Relaxed point defects in TlIn3P2As2 (Cmm2)

Each is one defect in a periodic cell, named by the atoms that it adds and removes. Nearby atoms may have rearranged, and its site needn't be the most stable one. Unless it was free, the lattice is the bulk crystal's, which may come from another functional.

One P vacancy (As12In18P11Tl6, charge +3), relaxed in r2SCAN:
47
Lattice="8.548 0 6.0483 8.548 0 -6.0483 4.274 12.8032 0" pbc="T T T"
P 10.663 4.359 -4.629
P 10.697 8.54 -4.616
In 6.373 2.209 -3.19
In 10.663 10.627 -3.188
In 10.674 6.467 -3.133
In 10.674 2.649 -2.814
In 14.957 10.148 -2.81
As 12.864 2.092 -1.596
As 4.256 2.17 -1.606
As 8.469 2.155 -1.587
As 8.543 6.357 -1.613
As 12.812 6.441 -1.618
As 8.544 10.616 -1.607
As 12.753 10.634 -1.581
As 17.151 10.719 -1.601
In 9.079 12.794 -0.357
In 12.746 0.004 0.002
Tl 4.311 4.325 -0.01
In 8.542 4.282 0.002
Tl 12.809 4.308 -0.02
In 17.053 4.318 0.023
In 4.255 8.488 0.016
Tl 8.607 8.462 0.003
In 12.818 8.501 0.011
Tl 17.088 8.51 -0.032
Tl 12.909 12.796 -0.019
P 6.398 8.438 1.423
P 14.848 0.014 1.502
P 10.651 4.245 1.457
P 6.44 4.262 1.452
P 14.959 4.318 1.458
P 10.725 8.476 1.476
P 14.938 8.547 1.454
P 10.744 12.783 1.504
P 14.983 12.802 1.501
In 10.677 2.131 2.895
In 6.416 2.166 2.866
In 6.407 6.338 2.929
In 10.681 6.35 2.923
In 14.955 6.436 2.915
In 10.71 10.591 2.87
In 14.97 10.663 2.884
As 8.548 2.239 4.438
As 8.545 6.364 4.438
As 12.82 6.438 4.435
As 12.849 10.565 4.439
Tl 8.051 0 5.69

One P vacancy (As12In18P11Tl6, charge -3), relaxed in r2SCAN:
47
Lattice="8.548 0 6.0483 8.548 0 -6.0483 4.274 12.8032 0" pbc="T T T"
Tl 13.211 12.788 -5.304
P 10.66 4.376 -4.644
P 10.682 8.609 -4.59
In 10.79 1.995 -3.611
In 15.042 10.803 -3.614
In 10.696 6.46 -3.172
In 6.337 2.076 -3.076
In 10.614 10.75 -3.081
As 8.669 2.133 -1.777
As 12.945 10.646 -1.772
As 12.75 2.092 -1.711
As 17.022 10.717 -1.72
As 8.565 6.359 -1.622
As 12.826 6.429 -1.595
As 4.221 1.932 -1.461
As 8.51 10.887 -1.449
In 12.759 0.001 -0.066
Tl 4.267 4.226 -0.101
In 8.563 4.179 -0.081
In 17.091 4.225 -0.063
In 4.256 8.576 -0.071
Tl 8.526 8.583 -0.094
In 12.842 8.602 -0.059
Tl 17.076 8.601 -0.074
Tl 12.821 12.789 -0.125
Tl 12.806 4.203 -0.046
In 3.917 0.013 0.654
P 14.817 0.014 1.448
P 6.458 4.175 1.434
P 6.366 8.421 1.402
P 10.723 8.569 1.442
P 10.639 4.214 1.474
P 14.972 4.238 1.474
P 14.931 8.583 1.479
P 10.703 12.78 1.451
P 14.947 12.801 1.454
In 10.665 6.402 2.85
In 6.4 6.326 2.861
In 14.966 6.406 2.868
In 6.493 2.058 2.973
In 10.643 2.095 2.999
In 10.765 10.699 2.972
In 14.939 10.703 3.001
As 8.526 6.371 4.423
As 12.811 6.437 4.395
As 8.559 1.984 4.613
As 12.841 10.808 4.595

One P vacancy (As12In18P11Tl6, charge +1), relaxed in r2SCAN:
47
Lattice="8.548 0 6.0483 8.548 0 -6.0483 4.274 12.8032 0" pbc="T T T"
Tl 13.492 12.792 -5.441
P 10.611 4.359 -4.678
P 10.69 8.557 -4.647
In 6.32 2.103 -3.262
In 10.597 10.72 -3.263
In 10.633 6.466 -3.175
In 10.605 2.55 -2.939
In 14.884 10.251 -2.926
As 12.804 2.07 -1.656
As 4.219 2.176 -1.644
As 8.421 2.157 -1.615
As 8.512 6.387 -1.623
As 12.767 6.418 -1.634
As 8.5 10.632 -1.642
As 12.695 10.638 -1.613
As 17.086 10.722 -1.642
In 4.767 0.003 -0.365
In 17.029 4.207 -0.127
In 4.223 8.592 -0.136
In 12.838 -0.001 -0.009
Tl 4.312 4.296 0.008
In 8.519 4.287 -0.032
Tl 12.779 4.257 -0.029
Tl 8.596 8.513 0.014
In 12.785 8.501 -0.022
Tl 17.052 8.525 -0.035
Tl 12.975 12.798 -0.039
P 15.009 0.009 1.345
P 14.96 4.281 1.421
P 6.341 8.451 1.371
P 6.446 4.22 1.485
P 10.608 4.236 1.455
P 10.723 8.534 1.511
P 14.887 8.553 1.451
P 10.764 12.791 1.462
P 15.038 12.8 1.499
In 6.47 2.105 2.944
In 10.538 2.131 2.944
In 6.368 6.36 2.895
In 10.65 6.363 2.904
In 14.917 6.405 2.875
In 10.741 10.674 2.947
In 14.825 10.661 2.932
As 8.501 6.367 4.418
As 12.798 6.422 4.426
As 8.522 1.952 4.591
As 12.808 10.841 4.58

One P vacancy (As12In18P11Tl6, charge -1), relaxed in r2SCAN:
47
Lattice="8.548 0 6.0483 8.548 0 -6.0483 4.274 12.8032 0" pbc="T T T"
Tl 8.984 0.358 -5.39
P 10.573 4.34 -4.689
P 10.741 8.566 -4.624
In 15.322 10.83 -3.551
In 10.43 2.325 -3.154
In 10.674 6.436 -3.194
In 10.766 10.732 -3.186
In 6.183 2.041 -3.069
As 13.079 10.672 -1.862
As 12.674 2.03 -1.747
As 8.37 2.142 -1.565
As 8.547 6.319 -1.646
As 12.801 6.434 -1.631
As 8.634 10.685 -1.637
As 17.162 10.69 -1.627
As 4.098 1.846 -1.393
Tl 4.239 4.184 -0.097
Tl 12.754 4.22 -0.089
In 16.984 4.236 -0.111
Tl 8.609 8.507 -0.094
In 4.322 8.593 -0.068
In 12.878 8.607 -0.11
Tl 12.867 12.691 -0.092
In 8.509 4.256 0.011
Tl 17.089 8.545 -0.025
In 17.05 12.783 -0.032
In 8.379 12.413 0.377
P 14.887 0.036 1.412
P 6.439 8.498 1.398
P 10.73 12.725 1.45
P 6.38 4.249 1.454
P 10.627 4.234 1.48
P 14.894 4.199 1.468
P 10.792 8.616 1.456
P 14.924 8.555 1.472
P 14.97 12.795 1.473
In 10.697 6.434 2.849
In 6.377 2.073 2.861
In 6.396 6.407 2.877
In 14.917 6.373 2.867
In 10.58 2.108 2.984
In 14.958 10.675 2.982
In 10.876 10.72 3.057
As 8.532 6.388 4.408
As 12.804 6.424 4.437
As 8.436 2.053 4.492
As 12.963 10.891 4.698

One P vacancy (As12In18P11Tl6, charge -2, atomic moments summing to 0.5 μB), loosely relaxed in r2SCAN:
47
Lattice="8.548 0 6.0483 8.548 0 -6.0483 4.274 12.8032 0" pbc="T T T"
Tl 8.957 0.121 -5.344
P 10.614 4.358 -4.66
P 10.712 8.587 -4.608
In 15.174 10.832 -3.573
In 10.591 2.103 -3.41
In 10.679 6.448 -3.177
In 6.265 2.06 -3.06
In 10.687 10.741 -3.139
As 13.005 10.67 -1.815
As 12.711 2.06 -1.735
As 8.529 2.152 -1.671
As 17.094 10.708 -1.676
As 8.55 6.346 -1.632
As 12.81 6.431 -1.611
As 8.577 10.786 -1.545
As 4.156 1.902 -1.417
Tl 4.246 4.214 -0.082
Tl 12.779 4.202 -0.07
In 17.041 4.228 -0.083
Tl 8.571 8.548 -0.093
In 4.289 8.58 -0.07
In 12.864 8.608 -0.09
Tl 17.088 8.569 -0.057
Tl 12.847 12.755 -0.107
In 17.039 12.799 -0.052
In 8.535 4.224 -0.031
In 8.298 12.608 0.494
P 14.841 0.027 1.434
P 6.403 8.476 1.4
P 10.761 8.594 1.448
P 10.727 12.764 1.449
P 6.421 4.218 1.45
P 10.634 4.224 1.48
P 14.933 4.214 1.474
P 14.932 8.57 1.47
P 14.962 12.801 1.464
In 10.682 6.419 2.849
In 6.442 2.071 2.929
In 6.393 6.378 2.871
In 14.941 6.389 2.862
In 10.606 2.101 2.997
In 10.818 10.714 3.004
In 14.956 10.688 2.984
As 8.528 6.375 4.413
As 12.81 6.43 4.416
As 8.501 2.007 4.573
As 12.901 10.835 4.634

One As vacancy (As11In18P12Tl6, charge +3), relaxed in r2SCAN:
47
Lattice="8.548 0 6.0483 8.548 0 -6.0483 4.274 12.8032 0" pbc="T T T"
P 10.64 4.299 -4.596
P 10.705 8.532 -4.576
In 6.004 2.132 -3.448
In 11.101 2.12 -3.447
In 10.706 6.419 -3.13
In 10.66 10.649 -3.139
In 15.007 10.649 -3.143
As 12.832 10.632 -1.651
As 4.266 2.103 -1.551
As 8.539 6.349 -1.64
As 12.823 6.49 -1.615
As 8.552 10.656 -1.615
As 17.102 10.651 -1.6
As 12.838 2.11 -1.545
Tl 4.262 4.349 -0.073
Tl 12.807 4.357 -0.073
In 8.562 12.73 -0.05
In 17.09 4.267 -0.034
Tl 8.536 8.522 -0.016
In 12.828 8.549 0.013
Tl 17.094 8.503 -0.006
In 4.27 8.561 0.024
In 17.102 12.733 -0.048
Tl 12.828 12.447 0.242
In 8.537 4.649 0.295
P 14.984 4.307 1.44
P 10.704 8.54 1.442
P 6.429 12.755 1.413
P 19.229 12.758 1.426
P 6.342 0.014 1.493
P 10.767 0.014 1.493
P 6.368 4.268 1.502
P 10.708 4.267 1.498
P 6.385 8.534 1.465
P 14.937 8.537 1.466
In 6.432 2.14 2.939
In 10.667 2.139 2.938
In 6.416 6.433 2.932
In 10.683 6.444 2.923
In 14.916 6.422 2.918
In 10.675 10.638 2.918
In 14.964 10.646 2.924
As 8.551 6.367 4.447
As 12.81 6.49 4.447
As 12.82 10.619 4.431
As 8.55 2.172 4.457
Tl 12.824 12.787 5.951

One As vacancy (As11In18P12Tl6, charge -3), relaxed in r2SCAN:
47
Lattice="8.548 0 6.0483 8.548 0 -6.0483 4.274 12.8032 0" pbc="T T T"
P 10.609 4.2 -4.56
P 10.719 8.532 -4.554
P 6.466 0.135 -4.457
In 10.149 1.96 -3.103
In 10.65 6.351 -3.131
In 10.77 10.717 -3.125
In 14.933 10.672 -3.14
In 7.089 2.399 -2.886
As 12.586 2.02 -1.654
As 4.508 2.116 -1.694
As 8.507 6.221 -1.571
As 8.596 10.667 -1.596
As 17.116 10.761 -1.585
As 12.778 6.446 -1.547
As 12.859 10.848 -1.515
Tl 8.802 0.726 -0.297
In 8.223 3.829 -0.204
Tl 8.559 8.455 -0.057
In 12.809 8.644 -0.052
In 4.369 0.042 -0.034
Tl 4.228 4.162 0.003
Tl 12.738 4.16 -0.027
In 17.078 4.28 -0.034
In 4.255 8.488 -0.032
Tl 17.124 8.571 -0.044
In 12.876 0.058 0.114
P 6.504 0.024 1.396
P 10.498 4.179 1.386
P 14.958 4.285 1.426
P 14.936 8.563 1.45
P 6.494 12.748 1.385
P 6.374 8.512 1.467
P 10.716 8.529 1.472
P 15.029 12.783 1.53
P 6.34 4.247 1.56
In 10.681 6.328 2.832
In 6.359 6.394 2.941
In 14.963 6.411 2.862
In 10.674 10.721 2.855
In 14.987 10.675 2.942
In 6.286 2.065 2.959
In 10.776 2.115 2.954
As 8.537 2.15 4.435
As 8.556 6.392 4.42
As 12.808 6.373 4.426
As 12.802 10.606 4.438
Tl 12.808 12.78 6.039

One As vacancy (As11In18P12Tl6, charge +1), relaxed in r2SCAN:
47
Lattice="8.548 0 6.0483 8.548 0 -6.0483 4.274 12.8032 0" pbc="T T T"
P 10.636 4.252 -4.56
P 10.711 8.518 -4.539
In 6.068 2.088 -3.364
In 11.042 2.064 -3.353
In 10.68 6.39 -3.1
In 14.902 10.62 -3.054
In 10.76 10.619 -3.04
As 8.54 6.255 -1.562
As 12.821 6.522 -1.585
As 8.522 10.661 -1.637
As 17.137 10.706 -1.642
As 4.256 2.033 -1.526
As 12.854 2.08 -1.511
As 12.831 10.885 -1.466
Tl 8.549 0.805 -0.409
Tl 4.268 4.283 -0.055
Tl 12.788 4.35 -0.057
In 17.092 4.231 -0.019
In 4.267 8.521 0.033
Tl 8.518 8.521 -0.017
Tl 17.117 8.573 -0.024
In 12.839 8.664 0.009
In 8.613 12.683 0.051
In 17.05 12.723 0.053
In 8.534 4.248 0.153
P 10.703 8.521 1.444
P 6.426 12.714 1.446
P 10.776 12.799 1.38
P 14.882 12.801 1.374
P 6.376 4.213 1.516
P 10.691 4.208 1.515
P 14.986 4.267 1.465
P 6.373 8.513 1.501
P 14.955 8.523 1.475
P 19.233 12.721 1.469
In 6.397 2.028 2.906
In 10.701 2.019 2.904
In 6.422 6.381 2.935
In 10.652 6.405 2.905
In 14.956 6.4 2.933
In 10.735 10.686 2.853
In 14.919 10.696 2.863
As 8.551 2.16 4.43
As 12.803 6.441 4.444
As 8.55 6.363 4.483
As 12.825 10.6 4.455
Tl 12.822 12.797 5.968

One As vacancy (As11In18P12Tl6, charge -1), relaxed in r2SCAN:
47
Lattice="8.548 0 6.0483 8.548 0 -6.0483 4.274 12.8032 0" pbc="T T T"
Tl 8.537 0.02 -5.999
P 10.704 8.53 -4.563
P 10.51 4.139 -4.399
P 6.519 0.182 -4.316
In 10.628 6.391 -3.093
In 14.965 10.589 -3.102
In 10.757 10.684 -3.1
In 10.776 1.912 -2.994
In 6.567 2.443 -2.698
As 4.181 2.106 -1.585
As 8.478 6.346 -1.589
As 12.799 6.428 -1.586
As 8.553 10.703 -1.62
As 17.183 10.795 -1.605
As 12.952 2.056 -1.541
As 12.862 10.703 -1.543
Tl 9.049 0.532 -0.686
In 8.155 3.961 -0.41
Tl 17.122 8.579 -0.078
In 4.379 0.002 0.013
Tl 12.712 4.248 0.015
In 4.235 8.493 -0.042
Tl 8.54 8.534 -0.03
In 12.811 8.565 -0.013
Tl 4.115 4.202 0.069
In 17.008 4.22 0.05
In 12.976 0.035 0.174
P 6.65 0.058 1.232
P 10.39 4.17 1.267
P 10.748 0.01 1.426
P 14.933 8.577 1.448
P 6.347 4.234 1.456
P 14.898 4.285 1.515
P 6.367 8.481 1.46
P 10.702 8.525 1.474
P 6.501 12.714 1.464
In 6.459 2.061 2.828
In 10.646 2.131 2.841
In 10.591 6.306 2.815
In 10.755 10.763 2.802
In 6.396 6.351 2.912
In 14.917 6.456 2.894
In 14.942 10.715 2.9
As 12.729 6.357 4.427
As 8.545 2.153 4.46
As 8.528 6.327 4.477
As 12.816 10.658 4.472

One As vacancy (As11In18P12Tl6, charge +2, atomic moments summing to 0.5 μB), relaxed in r2SCAN:
47
Lattice="8.548 0 6.0483 8.548 0 -6.0483 4.274 12.8032 0" pbc="T T T"
P 10.638 4.263 -4.572
P 10.7 8.514 -4.564
In 6.04 2.095 -3.406
In 11.064 2.075 -3.393
In 10.698 6.396 -3.118
In 10.713 10.617 -3.095
In 14.951 10.62 -3.109
As 8.542 6.305 -1.606
As 12.821 6.516 -1.598
As 8.533 10.668 -1.636
As 12.834 10.729 -1.573
As 17.123 10.688 -1.633
As 4.272 2.067 -1.529
As 12.837 2.095 -1.518
Tl 8.558 0.29 -0.161
Tl 4.259 4.314 -0.061
Tl 12.804 4.36 -0.068
In 17.093 4.251 -0.024
In 4.268 8.538 0.032
Tl 8.526 8.529 -0.034
Tl 17.102 8.549 -0.025
In 12.835 8.615 0.023
In 8.579 12.705 0.011
In 17.083 12.726 0.01
In 8.536 4.53 0.288
P 6.405 0.004 1.448
P 10.699 8.526 1.438
P 6.418 12.724 1.428
P 19.239 12.727 1.446
P 10.708 0.005 1.451
P 6.358 4.24 1.524
P 10.715 4.237 1.517
P 14.986 4.277 1.454
P 6.387 8.514 1.473
P 14.948 8.522 1.472
In 6.401 2.078 2.931
In 10.697 2.076 2.932
In 6.417 6.411 2.939
In 10.669 6.428 2.918
In 14.936 6.401 2.925
In 10.719 10.655 2.873
In 14.926 10.665 2.884
As 8.549 2.171 4.439
As 12.807 6.465 4.447
As 12.82 10.605 4.445
As 8.55 6.366 4.466
Tl 12.821 12.796 5.951

One As vacancy (As11In18P12Tl6, charge -2, atomic moments summing to 0.6 μB), relaxed in r2SCAN:
47
Lattice="8.548 0 6.0483 8.548 0 -6.0483 4.274 12.8032 0" pbc="T T T"
P 10.633 4.24 -4.615
P 10.713 8.532 -4.54
In 10.124 2.06 -3.201
In 7.053 2.19 -3.147
In 10.657 6.352 -3.129
In 10.759 10.705 -3.107
In 14.914 10.695 -3.126
As 4.596 2.071 -1.69
As 12.51 2.062 -1.664
As 8.524 6.16 -1.552
As 12.785 6.477 -1.557
As 8.579 10.663 -1.589
As 17.096 10.746 -1.592
As 12.845 10.908 -1.495
Tl 8.638 0.767 -0.174
In 17.093 4.295 -0.073
Tl 8.541 8.438 -0.058
In 4.342 0.018 -0.009
In 8.439 3.903 0.028
Tl 4.284 4.15 -0.028
Tl 12.77 4.203 -0.05
In 4.261 8.496 0.001
Tl 17.113 8.574 -0.021
In 12.821 8.671 -0.042
In 12.794 0.054 0.056
P 6.443 0.012 1.448
P 14.987 4.268 1.406
P 6.443 12.773 1.391
P 14.967 0.032 1.47
P 10.631 4.213 1.493
P 6.372 8.535 1.48
P 10.712 8.531 1.454
P 14.937 8.532 1.467
P 14.98 12.791 1.514
P 6.365 4.247 1.567
In 6.367 6.415 2.937
In 10.703 6.384 2.88
In 14.964 6.369 2.888
In 10.665 10.69 2.872
In 14.983 10.663 2.925
In 6.251 2.072 2.974
In 10.835 2.09 2.973
As 8.545 2.156 4.41
As 8.556 6.418 4.417
As 12.806 10.573 4.421
As 12.826 6.385 4.457
Tl 12.809 12.759 5.967

One As vacancy (As11In18P12Tl6, charge -4, atomic moments summing to 0.6 μB), relaxed in r2SCAN:
47
Lattice="8.548 0 6.0483 8.548 0 -6.0483 4.274 12.8032 0" pbc="T T T"
Tl 12.811 12.79 -6.042
P 10.631 4.216 -4.566
P 10.717 8.533 -4.58
P 6.425 0.095 -4.495
In 10.651 6.362 -3.145
In 10.754 10.706 -3.142
In 14.917 10.674 -3.147
In 10.14 2.032 -3.005
In 7.069 2.292 -2.85
As 4.486 2.098 -1.684
As 12.614 2.051 -1.652
As 8.523 6.236 -1.573
As 12.784 6.428 -1.56
As 8.581 10.694 -1.605
As 17.095 10.75 -1.592
As 12.84 10.809 -1.529
Tl 8.695 0.715 -0.368
In 8.359 3.813 -0.229
Tl 8.558 8.47 -0.075
In 12.799 8.616 -0.059
In 4.333 0.044 -0.008
Tl 4.254 4.154 0.011
Tl 12.773 4.168 -0.002
In 17.083 4.273 -0.018
In 4.269 8.498 -0.037
Tl 17.104 8.563 -0.05
In 12.849 0.057 0.085
P 6.472 0.014 1.413
P 10.551 4.212 1.422
P 6.473 12.784 1.429
P 10.707 0.004 1.485
P 6.403 4.244 1.523
P 14.98 4.261 1.461
P 6.379 8.516 1.462
P 10.713 8.53 1.484
P 14.923 8.56 1.452
In 10.703 6.34 2.864
In 6.361 6.378 2.92
In 14.976 6.405 2.864
In 10.666 10.722 2.869
In 14.982 10.704 2.914
In 6.3 2.077 2.959
In 10.773 2.118 2.96
As 8.539 2.152 4.437
As 8.55 6.382 4.421
As 12.831 6.379 4.44
As 12.809 10.619 4.435

One Tl vacancy (As12In18P12Tl5, charge -3), relaxed in r2SCAN:
47
Lattice="8.548 0 6.0483 8.548 0 -6.0483 4.274 12.8032 0" pbc="T T T"
P 10.636 4.246 -4.597
P 10.738 8.557 -4.597
In 6.395 2.009 -3.219
In 10.71 2.023 -3.218
In 10.688 6.402 -3.182
In 10.663 10.78 -3.218
In 14.98 10.792 -3.217
As 4.27 2.072 -1.622
As 12.836 2.058 -1.622
As 8.554 2.154 -1.648
As 8.559 6.382 -1.599
As 12.816 6.422 -1.599
As 8.537 10.747 -1.621
As 12.821 10.651 -1.648
As 17.103 10.732 -1.62
In 17.099 4.103 -0.127
In 4.273 8.701 -0.126
Tl 8.55 0 -0.012
Tl 4.272 4.232 -0.035
In 8.551 4.246 -0.024
Tl 12.833 4.202 -0.025
Tl 8.54 8.6 -0.026
In 12.823 8.558 -0.025
Tl 17.099 8.57 -0.033
In 4.205 0.011 0.079
In 17.17 12.793 0.079
P 1.974 0.006 1.293
P 19.403 12.795 1.29
P 6.382 0.003 1.48
P 10.718 0 1.48
P 15.019 4.239 1.454
P 6.448 4.256 1.479
P 10.655 4.254 1.477
P 14.925 8.549 1.48
P 6.356 8.566 1.454
P 10.719 8.554 1.477
In 6.415 6.422 2.889
In 10.688 6.404 2.912
In 14.959 6.382 2.89
In 6.551 2.119 2.999
In 10.557 2.117 2.997
In 10.816 10.688 3
In 14.821 10.686 3
As 8.541 6.347 4.459
As 12.834 6.457 4.461
As 8.556 1.798 4.66
As 12.818 11.008 4.663

One Tl vacancy (As12In18P12Tl5, charge -2, atomic moments summing to 0.5 μB), loosely relaxed in r2SCAN:
47
Lattice="8.548 0 6.0483 8.548 0 -6.0483 4.274 12.8032 0" pbc="T T T"
P 10.647 4.234 -4.581
P 10.727 8.57 -4.582
In 6.389 2.004 -3.199
In 10.701 2.006 -3.214
In 10.688 6.402 -3.171
In 10.672 10.798 -3.216
In 14.985 10.796 -3.197
As 12.824 2.044 -1.618
As 4.271 2.091 -1.606
As 8.552 2.164 -1.647
As 8.559 6.389 -1.593
As 12.817 6.416 -1.591
As 12.821 10.639 -1.647
As 17.102 10.713 -1.603
As 8.551 10.761 -1.618
Tl 8.55 -0.001 -0.042
In 17.089 4.064 -0.046
In 8.553 4.25 -0.02
Tl 12.828 4.193 -0.03
Tl 4.269 4.27 -0.036
Tl 17.101 8.533 -0.032
Tl 8.544 8.608 -0.031
In 12.821 8.554 -0.019
In 4.284 8.739 -0.044
In 4.183 0.018 0.081
In 17.193 12.785 0.082
P 15.143 0.01 1.294
P 6.237 12.792 1.298
P 6.373 0.005 1.437
P 15.002 12.802 1.437
P 10.652 4.248 1.488
P 14.991 4.23 1.479
P 6.447 4.254 1.478
P 6.383 8.573 1.481
P 10.721 8.562 1.488
P 14.925 8.55 1.482
In 6.415 6.412 2.899
In 10.687 6.404 2.916
In 14.959 6.39 2.9
In 6.487 2.097 2.955
In 10.611 2.084 2.964
In 10.761 10.724 2.965
In 14.887 10.709 2.956
As 8.545 6.286 4.47
As 12.83 6.519 4.469
As 8.543 1.782 4.576
As 12.832 11.024 4.579

One In vacancy (As12In17P12Tl6, charge -3), relaxed in r2SCAN:
47
Lattice="8.548 0 6.0483 8.548 0 -6.0483 4.274 12.8032 0" pbc="T T T"
Tl 8.685 0.035 -5.952
P 10.716 8.559 -4.582
P 10.747 0.155 -4.407
P 10.615 4.119 -4.406
In 10.681 6.351 -3.214
In 14.958 10.726 -3.214
In 10.712 10.715 -3.146
In 6.539 2.153 -3.019
As 12.468 2.071 -1.821
As 8.895 2.195 -1.816
As 4.294 2.104 -1.576
As 8.556 6.336 -1.604
As 12.792 6.385 -1.59
As 8.557 10.715 -1.608
As 12.85 10.687 -1.588
As 17.083 10.738 -1.601
In 12.849 0.142 -0.068
Tl 8.52 0.197 -0.104
In 8.514 4.128 -0.068
Tl 12.836 4.067 -0.108
Tl 8.531 8.518 -0.051
In 12.82 8.535 -0.058
Tl 17.105 8.553 -0.052
In 4.273 8.536 -0.037
In 4.184 0 0.061
Tl 4.126 4.235 0.096
In 17.178 4.271 0.06
P 10.714 0.014 1.435
P 10.648 4.255 1.438
P 6.38 0.024 1.463
P 14.945 0.053 1.469
P 6.418 4.214 1.467
P 14.981 4.247 1.458
P 6.376 8.516 1.471
P 10.714 8.535 1.457
P 14.925 8.54 1.457
In 10.684 2.133 2.927
In 6.381 6.354 2.9
In 10.686 6.378 2.894
In 14.953 6.379 2.899
In 10.687 10.693 2.902
In 14.954 10.696 2.896
In 6.278 2.118 3.033
As 8.536 6.358 4.439
As 8.527 2.168 4.472
As 12.818 6.398 4.457
As 12.823 10.676 4.458

One In vacancy (As12In17P12Tl6, charge -2, atomic moments summing to 0.5 μB), loosely relaxed in r2SCAN:
47
Lattice="8.548 0 6.0483 8.548 0 -6.0483 4.274 12.8032 0" pbc="T T T"
Tl 12.971 12.785 -5.928
P 10.61 4.378 -4.612
P 10.716 8.57 -4.579
P 10.751 0.156 -4.405
In 14.966 10.726 -3.221
In 10.68 6.457 -3.091
In 10.706 10.731 -3.137
In 6.521 2.137 -3.022
As 12.509 2.08 -1.832
As 8.853 2.241 -1.836
As 4.28 2.044 -1.602
As 8.523 6.335 -1.566
As 8.555 10.715 -1.606
As 12.852 10.682 -1.592
As 17.092 10.741 -1.607
As 12.813 6.386 -1.544
In 12.858 0.15 -0.086
Tl 8.566 0.191 -0.14
Tl 12.827 4.043 -0.1
In 8.513 4.124 -0.061
Tl 4.288 4.149 0.049
In 17.015 4.207 -0.005
In 4.27 8.531 -0.037
Tl 8.531 8.538 -0.032
In 12.82 8.552 -0.03
Tl 17.094 8.564 -0.047
In 8.458 12.771 0.077
P 6.407 0.016 1.437
P 10.724 0.025 1.424
P 10.645 4.255 1.429
P 14.946 0.05 1.462
P 6.46 4.207 1.519
P 14.931 4.242 1.497
P 6.37 8.515 1.471
P 10.709 8.533 1.473
P 14.926 8.534 1.475
In 10.67 2.141 2.912
In 6.371 6.374 2.912
In 10.674 6.364 2.895
In 14.946 6.385 2.918
In 10.694 10.697 2.897
In 14.958 10.703 2.893
In 6.304 2.078 3.035
As 8.531 2.099 4.466
As 8.533 6.345 4.458
As 12.797 6.372 4.483
As 12.826 10.662 4.453

One interstitial P atom (As12In18P13Tl6, charge +1), loosely relaxed in r2SCAN:
49
Lattice="8.548 0 6.0483 8.548 0 -6.0483 4.274 12.8032 0" pbc="T T T"
Tl 8.687 0.001 -5.933
P 10.642 4.455 -4.742
P 10.654 8.594 -4.61
P 6.542 0.015 -4.408
In 10.574 2.48 -3.229
In 10.658 6.471 -3.166
In 14.861 10.324 -3.233
In 6.387 2.201 -3.078
In 10.665 10.646 -3.07
P 11.63 0.002 -2.306
As 12.845 1.982 -1.698
As 17.114 10.797 -1.673
As 4.241 2.091 -1.582
As 8.541 2.246 -1.591
As 8.53 6.339 -1.637
As 12.771 6.39 -1.591
As 12.827 10.518 -1.6
As 8.517 10.703 -1.576
Tl 13.09 12.779 -0.203
Tl 4.32 4.281 -0.083
In 17.014 4.316 -0.052
In 4.193 8.513 -0.057
Tl 8.576 8.498 -0.082
Tl 12.722 4.208 0
In 8.512 4.3 0.035
In 12.765 8.458 0.038
Tl 16.992 8.576 0.019
In 8.717 12.8 -0.001
In 17.276 12.798 0.268
P 6.349 8.333 1.325
P 14.935 4.271 1.449
P 10.867 12.779 1.354
P 10.765 0.007 1.529
P 6.405 4.226 1.482
P 10.591 4.249 1.519
P 10.663 8.523 1.487
P 14.863 8.569 1.507
P 2.425 0.003 1.626
In 6.484 2.041 2.836
In 10.743 10.714 2.848
In 6.353 6.329 2.928
In 10.627 6.394 2.925
In 14.934 6.407 2.888
In 10.62 2.136 2.969
In 14.908 10.681 2.963
As 8.481 6.44 4.448
As 12.787 6.431 4.402
As 8.512 2.144 4.506
As 12.797 10.67 4.5

One interstitial P atom (As12In18P13Tl6, charge +3), loosely relaxed in r2SCAN:
49
Lattice="8.548 0 6.0483 8.548 0 -6.0483 4.274 12.8032 0" pbc="T T T"
P 10.658 4.331 -4.597
P 10.725 8.548 -4.603
P 6.412 0.005 -4.513
In 10.677 10.644 -3.151
In 6.394 2.165 -3.145
In 10.568 2.273 -3.118
In 10.668 6.435 -3.135
In 14.85 10.533 -3.132
As 12.827 2.028 -1.659
As 17.095 10.772 -1.658
As 4.269 2.178 -1.634
As 8.472 2.202 -1.554
As 8.541 6.387 -1.619
As 12.82 6.415 -1.629
As 8.555 10.621 -1.633
As 12.761 10.585 -1.572
In 8.552 12.801 -0.247
Tl 12.911 12.788 -0.096
Tl 4.271 4.289 0.001
In 8.549 4.326 -0.01
In 17.109 4.333 -0.002
Tl 12.82 4.368 0.047
Tl 17.087 8.437 0.047
In 4.274 8.469 -0.01
Tl 8.542 8.506 -0.001
In 12.81 8.47 0
In 12.826 -0.001 0.125
P 6.447 4.314 1.441
P 15.008 4.263 1.45
P 6.372 8.482 1.443
P 10.707 8.473 1.447
P 10.642 4.254 1.452
P 14.908 8.537 1.456
P 14.953 12.796 1.523
P 2.353 0.001 1.573
P 10.472 12.799 1.577
P 4.267 0 2.905
In 10.696 2.15 2.894
In 6.526 2.264 2.918
In 6.414 6.397 2.921
In 10.705 6.371 2.913
In 14.96 6.398 2.899
In 10.807 10.528 2.933
In 14.982 10.641 2.899
As 8.555 6.39 4.418
As 12.831 6.408 4.431
As 8.614 2.218 4.475
As 12.907 10.59 4.491
Tl 8.439 0.007 5.945
